Relaxed structures from a DFT study of F on O's site in amorphous Ga-Zn oxide (Ga:Zn = 1:5)

They can include metastable forms and reference structures, such as a clean host or a free molecule. Learned potentials proposed many of the starting structures, and made any amorphous part.

A periodic cell (FGa12O77Zn60, charge +1), relaxed in r2SCAN:
150
Lattice="12.4148 0 0 0 12.4148 0 0 0 12.4148" pbc="T T T"
Ga 0.338 11.446 0.214
Zn 11.075 8.325 0.274
Zn 9.107 5.975 0.774
Zn 10.637 1.412 0.904
O 1.616 5.024 0.904
O 9.361 7.872 1.028
O 0.403 8.384 1.04
Zn 5.374 0.277 1.248
F 4.594 5.228 1.194
Zn 1.39 6.901 1.217
O 10.844 5.037 1.336
Zn 7.483 9.505 1.292
O 3.514 0.598 1.408
O 5.917 8.219 1.397
O 9.7 12.173 1.567
Zn 6.817 3.295 1.676
O 7.551 5.157 1.663
O 6.277 11.056 1.885
O 6.789 1.421 1.983
Zn 6.08 6.415 2.051
O 0.603 11.338 2.061
Zn 2.699 11.728 2.538
Zn 7.839 12.154 2.524
Ga 2.206 4.702 2.626
Zn 0.443 9.469 2.595
O 11.318 2.103 2.659
Ga 11.268 3.999 2.798
Zn 9.345 8.227 2.915
Zn 5.23 9.73 2.872
O 2.301 6.535 2.971
Zn 0.21 0.637 3.092
O 8.493 10.091 3.084
Zn 10.271 11.069 3.203
O 3.503 3.64 3.34
O 3.407 10.123 3.261
O 0.52 4.474 3.512
Zn 8.282 4.873 3.515
O 10.953 9.233 3.461
O 1.96 0.644 3.837
O 6.715 3.669 3.775
O 5.246 6.053 3.846
O 8.412 6.812 3.922
Zn 6.686 1.694 4.034
O 9.933 4.053 4.059
O 8.347 0.708 4.25
Zn 10.147 1.488 4.263
Ga 3.089 1.986 4.253
O 0.94 8.683 4.334
Ga 5.062 4.196 4.4
Zn 0.829 6.658 4.397
O 11.33 12.215 4.361
Zn 3.565 6.799 4.47
O 6.14 8.993 4.5
O 4.85 1.694 4.66
Zn 6.63 7.128 4.792
Zn 2.542 9.661 4.876
Zn 7.855 9.884 4.918
Ga 11.653 8.831 5.122
Zn 0.88 4.055 5.391
O 11.501 6.992 5.361
Zn 9.489 6.925 5.532
O 2.123 5.749 5.636
O 2.241 2.771 5.7
O 3.533 8.189 5.831
Zn 0.122 11.684 5.831
Zn 10.316 3.906 5.992
Zn 5.055 9.337 6.071
O 10.069 2.029 6.205
O 4.755 4.306 6.184
O 8.958 8.682 6.201
Zn 8.424 0.666 6.338
O 1.744 10.574 6.421
O 7.923 11.105 6.424
Zn 5.027 1.072 6.493
O 11.542 9.987 6.533
O 5.015 11.312 6.485
O 6.851 6.569 6.621
O 12.078 4.206 6.812
O 9.673 5.522 6.841
O 6.825 1.549 6.965
Zn 2.992 4.3 6.962
O 0.271 0.651 7.128
Zn 2.505 7.077 7.106
Zn 11.74 6.129 7.189
Zn 9.7 10.313 7.237
Zn 1.792 1.749 7.328
Zn 3.201 11.359 7.349
Zn 5.4 5.607 7.483
O 3.464 0.851 7.609
Ga 11.058 1.257 7.613
Zn 7.665 8.107 7.578
Ga 6.492 11.093 7.589
Zn 8.072 5.313 7.65
Zn 0.713 9.467 7.683
O 0.757 7.46 7.839
O 6.067 9.216 7.804
O 9.804 12.344 7.775
O 3.708 6.073 8.245
O 1.942 3.467 8.412
Zn 6.7 2.66 8.502
O 6.72 4.677 8.744
Zn 0.018 3.921 8.836
O 11.409 2.163 9.228
O 11.604 5.741 9.169
O 9.569 9.94 9.243
O 3.654 10.863 9.23
O 8.296 7.289 9.279
O 6.895 11.684 9.259
Zn 4.924 9.362 9.395
Zn 8.808 11.861 9.357
Zn 4.073 0.362 9.5
O 5.057 2.106 9.522
O 0.652 9.329 9.631
Zn 3.306 2.892 9.657
Ga 0.312 7.272 9.741
Zn 9.966 6.416 10.003
O 7.932 2.309 10.065
Zn 3.537 6.646 10.05
Zn 7.109 6.035 10.216
Zn 11.227 9.714 10.184
Zn 8.212 9.03 10.319
Zn 9.848 1.87 10.37
O 2.408 1.294 10.489
Zn 2.36 9.905 10.505
Zn 0.513 1.661 10.733
O 1.645 6.452 10.748
O 3.711 8.458 10.718
O 6.324 9.166 10.747
O 11.181 7.762 10.793
O 9.622 0.074 10.943
Zn 6.279 1.657 10.993
O 0.33 3.688 11.041
O 3.423 4.251 11.082
O 5.434 6.254 11.13
Zn 6.496 11.069 11.167
O 8.773 5.477 11.277
Zn 8.194 3.656 11.46
Ga 1.721 4.774 11.506
O 5.364 0.1 11.637
Ga 4.999 4.64 11.892
O 1.951 11.11 11.9
Zn 3.001 0.356 12.048
Zn 5.224 8.127 11.994
O 8.221 10.258 12.055
O 11.263 10.372 12.114
O 9.87 2.783 12.155
O 6.286 3.381 12.15
Zn 11.292 4.076 12.188
O 12.22 0.779 12.309
Ga 9.667 11.341 12.317

A periodic cell (FGa12O77Zn60, charge +1), relaxed in HSE06:
150
Lattice="12.4148 0 0 0 12.4148 0 0 0 12.4148" pbc="T T T"
Ga 0.336 11.445 0.217
Zn 11.108 8.31 0.267
Zn 9.122 5.959 0.764
Zn 10.632 1.401 0.908
O 1.645 5.036 0.903
O 9.407 7.843 1.023
O 0.43 8.382 1.038
F 4.614 5.235 1.188
Zn 1.449 6.921 1.216
Zn 5.376 0.293 1.26
O 10.854 5.011 1.332
Zn 7.453 9.546 1.308
O 3.515 0.606 1.412
O 5.912 8.235 1.395
O 9.693 12.163 1.56
Zn 6.8 3.313 1.676
O 7.559 5.165 1.665
O 6.273 11.08 1.923
O 6.792 1.441 1.985
Zn 6.091 6.433 2.045
O 0.598 11.341 2.059
Zn 7.842 12.182 2.526
Ga 2.196 4.701 2.629
Zn 0.445 9.469 2.589
Zn 2.694 11.75 2.552
O 11.306 2.1 2.662
Ga 11.265 3.989 2.798
Zn 9.351 8.224 2.895
Zn 5.218 9.751 2.894
O 2.301 6.53 2.978
Zn 0.202 0.636 3.095
O 8.495 10.078 3.083
Zn 10.271 11.06 3.193
O 3.506 3.656 3.344
O 3.396 10.141 3.272
O 0.518 4.462 3.504
Zn 8.285 4.88 3.512
O 10.958 9.233 3.457
O 1.952 0.68 3.824
O 6.698 3.687 3.77
O 5.248 6.081 3.843
O 8.415 6.817 3.925
Zn 6.675 1.714 4.029
O 9.936 4.063 4.055
O 8.336 0.717 4.254
Zn 10.144 1.473 4.275
Ga 3.098 1.998 4.25
O 0.936 8.684 4.33
Ga 5.058 4.239 4.385
Zn 0.829 6.664 4.401
O 11.325 12.209 4.359
Zn 3.562 6.815 4.469
O 6.137 9 4.511
O 4.839 1.639 4.644
Zn 6.643 7.14 4.795
Zn 2.53 9.662 4.884
Zn 7.856 9.883 4.919
Ga 11.654 8.833 5.111
Zn 0.886 4.054 5.383
O 11.501 7.002 5.36
Zn 9.495 6.928 5.533
O 2.121 5.75 5.631
O 2.25 2.779 5.695
O 3.527 8.198 5.833
Zn 0.106 11.685 5.848
Zn 10.319 3.907 5.985
Zn 5.063 9.323 6.089
O 10.066 2.032 6.21
O 4.755 4.31 6.164
O 8.952 8.678 6.204
Zn 8.415 0.666 6.343
O 1.737 10.577 6.429
O 7.924 11.101 6.431
Zn 5.025 1.041 6.475
O 11.537 9.98 6.522
O 5.015 11.296 6.506
O 6.842 6.573 6.623
O 12.08 4.207 6.8
O 9.671 5.518 6.836
O 6.814 1.539 6.969
Zn 2.995 4.297 6.953
O 0.26 0.666 7.124
Zn 2.507 7.069 7.103
Zn 11.741 6.123 7.185
Zn 9.699 10.307 7.238
Zn 1.794 1.751 7.315
Zn 3.199 11.352 7.357
Zn 5.4 5.586 7.483
O 3.457 0.844 7.6
Ga 11.05 1.263 7.615
Zn 8.062 5.318 7.627
Zn 7.663 8.102 7.583
Ga 6.498 11.082 7.593
Zn 0.702 9.46 7.678
O 0.761 7.458 7.838
O 6.069 9.214 7.816
O 9.806 12.347 7.773
O 3.711 6.073 8.24
O 1.946 3.463 8.407
Zn 6.694 2.642 8.511
O 6.728 4.667 8.734
Zn 0.017 3.915 8.827
O 11.401 2.166 9.226
O 11.608 5.739 9.165
O 9.569 9.931 9.245
O 3.647 10.864 9.237
O 8.294 7.289 9.286
O 6.904 11.674 9.257
Zn 4.921 9.373 9.408
Zn 8.819 11.846 9.354
Zn 4.047 0.373 9.484
O 5.045 2.106 9.525
O 0.649 9.324 9.622
Zn 3.292 2.894 9.675
Ga 0.313 7.266 9.732
Zn 9.968 6.42 10
Zn 3.534 6.636 10.048
O 7.927 2.295 10.07
Zn 7.12 6.016 10.208
Zn 11.229 9.709 10.191
Zn 8.204 9.029 10.328
Zn 9.843 1.852 10.375
O 2.414 1.291 10.503
Zn 2.353 9.898 10.507
Zn 0.521 1.661 10.748
O 1.64 6.446 10.741
O 3.706 8.448 10.714
O 11.192 7.757 10.784
O 6.318 9.183 10.756
O 9.63 0.055 10.942
Zn 6.257 1.671 10.998
O 0.343 3.684 11.051
O 3.424 4.269 11.082
O 5.445 6.252 11.126
Zn 6.503 11.085 11.161
O 8.783 5.458 11.266
Zn 8.197 3.641 11.455
Ga 1.721 4.778 11.511
O 5.369 0.105 11.655
Ga 5 4.648 11.886
O 1.942 11.106 11.899
Zn 5.226 8.127 11.985
Zn 3.016 0.33 12.054
O 6.284 3.395 12.148
O 8.218 10.258 12.067
O 11.265 10.37 12.117
O 9.868 2.769 12.153
Zn 11.289 4.054 12.182
O 12.215 0.771 12.311
Ga 9.668 11.329 12.316

A periodic cell (FGa12O77Zn60, charge -1), relaxed in r2SCAN:
150
Lattice="12.4148 0 0 0 12.4148 0 0 0 12.4148" pbc="T T T"
F 3.436 7.959 0.136
Ga 0.372 11.354 0.175
Zn 11.193 8.195 0.336
Zn 9.081 5.964 0.801
Zn 10.655 1.336 0.881
O 1.714 5.202 0.97
O 9.42 7.848 1.041
Zn 1.986 7.199 1.199
O 0.462 8.267 1.152
Zn 5.357 0.223 1.309
Zn 7.525 9.458 1.342
O 3.485 0.473 1.404
O 10.817 4.996 1.373
O 6.08 8.117 1.591
O 9.688 12.114 1.566
Zn 6.826 3.266 1.661
O 7.624 5.081 1.72
Zn 5.804 6.13 1.926
O 6.283 11.007 1.921
O 6.787 1.381 1.987
O 0.655 11.29 2.033
Zn 7.84 12.111 2.537
O 11.343 2.059 2.629
Zn 0.439 9.43 2.617
Zn 2.724 11.657 2.61
Ga 2.176 4.785 2.68
Ga 11.289 3.959 2.808
Zn 9.369 8.179 2.927
Zn 5.27 9.6 2.89
Zn 0.234 0.594 3.046
O 2.391 6.587 3.112
O 8.517 10.066 3.118
Zn 10.28 11.053 3.226
O 3.477 3.646 3.333
O 3.477 10.085 3.352
O 0.524 4.428 3.531
Zn 8.321 4.821 3.533
O 10.957 9.217 3.485
O 6.74 3.617 3.803
O 1.961 0.621 3.86
O 5.244 5.98 3.877
Zn 6.697 1.657 4.015
O 8.487 6.76 3.96
O 9.957 3.935 4.088
O 8.372 0.694 4.251
Zn 10.17 1.501 4.261
Ga 3.055 2.001 4.271
Ga 5.066 4.115 4.405
O 0.944 8.763 4.403
O 11.358 12.21 4.355
Zn 0.931 6.759 4.505
O 6.195 8.936 4.549
O 4.841 1.691 4.628
Zn 3.611 6.68 4.705
Zn 6.668 7.053 4.736
Zn 2.598 9.614 4.961
Zn 7.893 9.837 4.955
Ga 11.639 8.846 5.155
Zn 0.923 4.111 5.416
O 11.541 7.003 5.39
Zn 9.54 6.904 5.563
O 2.239 2.779 5.729
O 2.12 5.761 5.746
Zn 0.159 11.699 5.844
Zn 10.366 3.87 6.022
O 3.588 8.176 5.964
Zn 5.121 9.327 6.101
O 10.077 1.991 6.242
O 4.76 4.201 6.183
O 9.006 8.659 6.236
Zn 8.464 0.652 6.341
O 7.968 11.105 6.428
Zn 5.018 1.094 6.468
O 11.528 10.024 6.544
O 1.76 10.572 6.474
O 5.041 11.304 6.494
O 6.878 6.527 6.612
O 12.108 4.171 6.847
O 9.719 5.493 6.854
O 6.825 1.415 7.043
Zn 2.978 4.364 7.047
O 0.282 0.659 7.154
Zn 11.825 6.101 7.206
Zn 9.698 10.308 7.293
Zn 1.791 1.79 7.375
Zn 3.235 11.351 7.381
Zn 5.456 5.493 7.457
Zn 2.719 7.324 7.538
O 3.454 0.858 7.556
Zn 8.116 5.279 7.645
Zn 7.696 8.057 7.59
Ga 6.529 11.149 7.595
Ga 11.072 1.243 7.671
Zn 0.68 9.437 7.678
O 6.18 9.254 7.809
O 0.761 7.438 7.861
O 9.817 12.334 7.853
O 3.758 5.813 8.258
O 1.937 3.437 8.51
Zn 6.732 2.578 8.558
O 6.793 4.597 8.726
Zn 0.033 3.92 8.906
O 11.581 5.715 9.194
O 11.407 2.165 9.279
O 8.227 7.271 9.344
O 3.233 8.331 9.334
Zn 4.869 9.31 9.264
O 9.451 9.894 9.276
O 3.736 10.988 9.279
O 6.898 11.655 9.302
Zn 8.795 11.849 9.424
Zn 4.031 0.476 9.458
O 5.036 2.156 9.526
O 0.485 9.355 9.602
Zn 3.331 3.03 9.822
Ga 0.309 7.262 9.75
Zn 9.936 6.397 10.041
O 7.916 2.247 10.137
Zn 3.595 6.523 10.09
Zn 7.054 5.917 10.231
Zn 11.099 9.647 10.227
Zn 2.308 9.88 10.246
Zn 8.022 9.008 10.336
Zn 9.834 1.832 10.402
O 2.457 1.336 10.562
O 1.654 6.426 10.708
Zn 0.574 1.678 10.818
O 11.178 7.704 10.837
O 6.06 9.172 10.816
O 9.689 0.014 10.985
Zn 6.139 1.784 11.102
O 0.37 3.687 11.149
O 5.378 6.314 11.075
Zn 6.351 11.076 11.153
O 3.484 4.353 11.259
O 8.75 5.44 11.296
Zn 8.171 3.616 11.531
Ga 1.739 4.829 11.613
O 5.32 0.143 11.695
O 1.941 10.998 11.754
Zn 3.071 0.191 12.005
O 8.147 10.206 12.038
O 9.88 2.743 12.179
O 6.258 3.461 12.169
Zn 11.283 4.059 12.226
Zn 5.383 7.984 12.195
O 11.252 10.294 12.162
O 12.26 0.706 12.325
Ga 9.642 11.242 12.332
Ga 4.945 4.892 12.363

A periodic cell (FGa12O77Zn60, charge -1), relaxed in HSE06:
150
Lattice="12.4148 0 0 0 12.4148 0 0 0 12.4148" pbc="T T T"
F 3.432 7.971 0.143
Ga 0.37 11.356 0.182
Zn 11.209 8.182 0.327
Zn 9.095 5.947 0.79
Zn 10.647 1.33 0.885
O 1.738 5.2 0.97
O 9.449 7.822 1.041
Zn 1.99 7.196 1.206
O 0.466 8.258 1.164
Zn 5.361 0.237 1.313
O 3.49 0.477 1.407
O 10.832 4.977 1.369
Zn 7.505 9.493 1.355
O 6.075 8.138 1.585
O 9.681 12.107 1.561
Zn 6.798 3.286 1.662
O 7.632 5.086 1.72
Zn 5.817 6.154 1.926
O 6.285 11.028 1.947
O 6.786 1.401 1.988
O 0.647 11.292 2.034
Zn 7.842 12.139 2.536
O 11.329 2.055 2.631
Zn 0.436 9.432 2.616
Zn 2.722 11.68 2.623
Ga 2.177 4.783 2.681
Ga 11.29 3.948 2.807
Zn 9.374 8.174 2.913
Zn 5.263 9.62 2.904
Zn 0.229 0.595 3.053
O 2.384 6.581 3.116
O 8.521 10.055 3.116
Zn 10.28 11.047 3.217
O 3.487 3.656 3.335
O 3.473 10.106 3.368
O 0.53 4.405 3.516
Zn 8.326 4.824 3.527
O 10.958 9.217 3.487
O 1.957 0.655 3.846
O 6.721 3.635 3.799
O 5.24 6.012 3.879
Zn 6.681 1.676 4.009
O 8.491 6.762 3.966
O 9.963 3.944 4.083
O 8.357 0.704 4.255
Zn 10.164 1.488 4.268
Ga 3.07 2.01 4.272
Ga 5.062 4.164 4.388
O 0.94 8.764 4.403
O 11.353 12.205 4.354
Zn 0.927 6.765 4.506
O 4.831 1.629 4.619
O 6.194 8.945 4.557
Zn 3.597 6.691 4.708
Zn 6.678 7.067 4.738
Zn 2.586 9.618 4.968
Zn 7.896 9.836 4.955
Ga 11.639 8.846 5.148
Zn 0.929 4.103 5.402
O 11.54 7.012 5.392
Zn 9.544 6.903 5.568
O 2.25 2.783 5.725
O 2.111 5.756 5.735
Zn 0.142 11.7 5.862
Zn 10.37 3.871 6.014
O 3.582 8.186 5.967
Zn 5.129 9.316 6.112
O 10.071 1.994 6.244
O 4.755 4.206 6.16
O 9.001 8.655 6.238
Zn 8.454 0.653 6.345
O 7.968 11.1 6.433
Zn 5.016 1.053 6.456
O 11.523 10.016 6.537
O 1.753 10.575 6.483
O 5.039 11.288 6.516
O 6.869 6.529 6.613
O 12.112 4.171 6.83
O 9.717 5.486 6.851
O 6.814 1.403 7.048
Zn 2.973 4.37 7.038
O 0.27 0.673 7.151
Zn 11.835 6.096 7.201
Zn 9.696 10.303 7.293
Zn 1.794 1.791 7.363
Zn 3.231 11.345 7.394
Zn 5.457 5.465 7.454
O 3.448 0.848 7.556
Zn 8.105 5.287 7.625
Zn 2.731 7.335 7.553
Zn 7.692 8.054 7.59
Ga 6.534 11.137 7.599
Ga 11.063 1.25 7.67
Zn 0.668 9.433 7.674
O 6.18 9.25 7.817
O 9.818 12.337 7.849
O 0.768 7.438 7.861
O 3.761 5.812 8.248
O 1.939 3.433 8.506
Zn 6.726 2.564 8.564
O 6.799 4.589 8.718
Zn 0.032 3.912 8.893
O 11.587 5.714 9.187
O 11.392 2.175 9.269
O 8.228 7.27 9.344
O 3.244 8.327 9.34
Zn 4.871 9.319 9.277
O 9.462 9.885 9.278
O 3.729 10.986 9.291
O 6.912 11.636 9.3
Zn 8.81 11.833 9.42
Zn 4.01 0.482 9.452
O 5.03 2.154 9.528
O 0.49 9.352 9.596
Ga 0.315 7.254 9.741
Zn 3.325 3.028 9.83
Zn 9.941 6.403 10.035
O 7.915 2.238 10.137
Zn 3.597 6.513 10.082
Zn 7.06 5.91 10.223
Zn 11.111 9.642 10.235
Zn 2.302 9.879 10.249
Zn 8.02 9.011 10.336
Zn 9.833 1.82 10.406
O 2.466 1.333 10.576
O 1.653 6.419 10.701
Zn 0.591 1.684 10.846
O 11.192 7.699 10.828
O 6.064 9.18 10.823
O 9.687 0.005 10.988
Zn 6.13 1.79 11.101
O 5.385 6.315 11.072
Zn 6.36 11.084 11.148
O 0.384 3.685 11.16
O 3.484 4.358 11.258
O 8.76 5.427 11.283
Zn 8.173 3.606 11.522
Ga 1.744 4.833 11.617
O 5.327 0.143 11.703
O 1.932 10.998 11.761
Zn 3.081 0.172 12.014
O 8.151 10.206 12.046
O 9.88 2.734 12.176
O 6.26 3.466 12.165
Zn 11.281 4.041 12.219
Zn 5.376 7.988 12.19
O 11.254 10.297 12.163
O 12.254 0.701 12.329
Ga 9.644 11.236 12.331
Ga 4.948 4.895 12.354
